Relaxed crystal structures

In2SiTe4 (I-4), relaxed in r2SCAN+rVV10:
{"group": "I-4", "cell": {"a": 6.366, "c": 12.34}, "sites": [["In", "2a", 0, 0, 0], ["In", "2c", 0, 0.5, 0.25], ["Si", "2b", 0, 0, 0.5], ["Te", "8g", 0.2237, 0.7296, 0.8613]]}

Ga2GeTe4 (I-4), relaxed in r2SCAN+rVV10:
{"group": "I-4", "cell": {"a": 6.432, "c": 11.154}, "sites": [["Ga", "2a", 0, 0, 0], ["Ga", "2c", 0, 0.5, 0.25], ["Ge", "2b", 0, 0, 0.5], ["Te", "8g", 0.2248, 0.7622, 0.8593]]}

Ga2SnTe4 (I-4), relaxed in r2SCAN+rVV10:
{"group": "I-4", "cell": {"a": 7.105, "c": 8.995}, "sites": [["Ga", "2a", 0, 0, 0], ["Ga", "2c", 0, 0.5, 0.25], ["Sn", "2b", 0, 0, 0.5], ["Te", "8g", 0.2215, 0.7844, 0.8427]]}
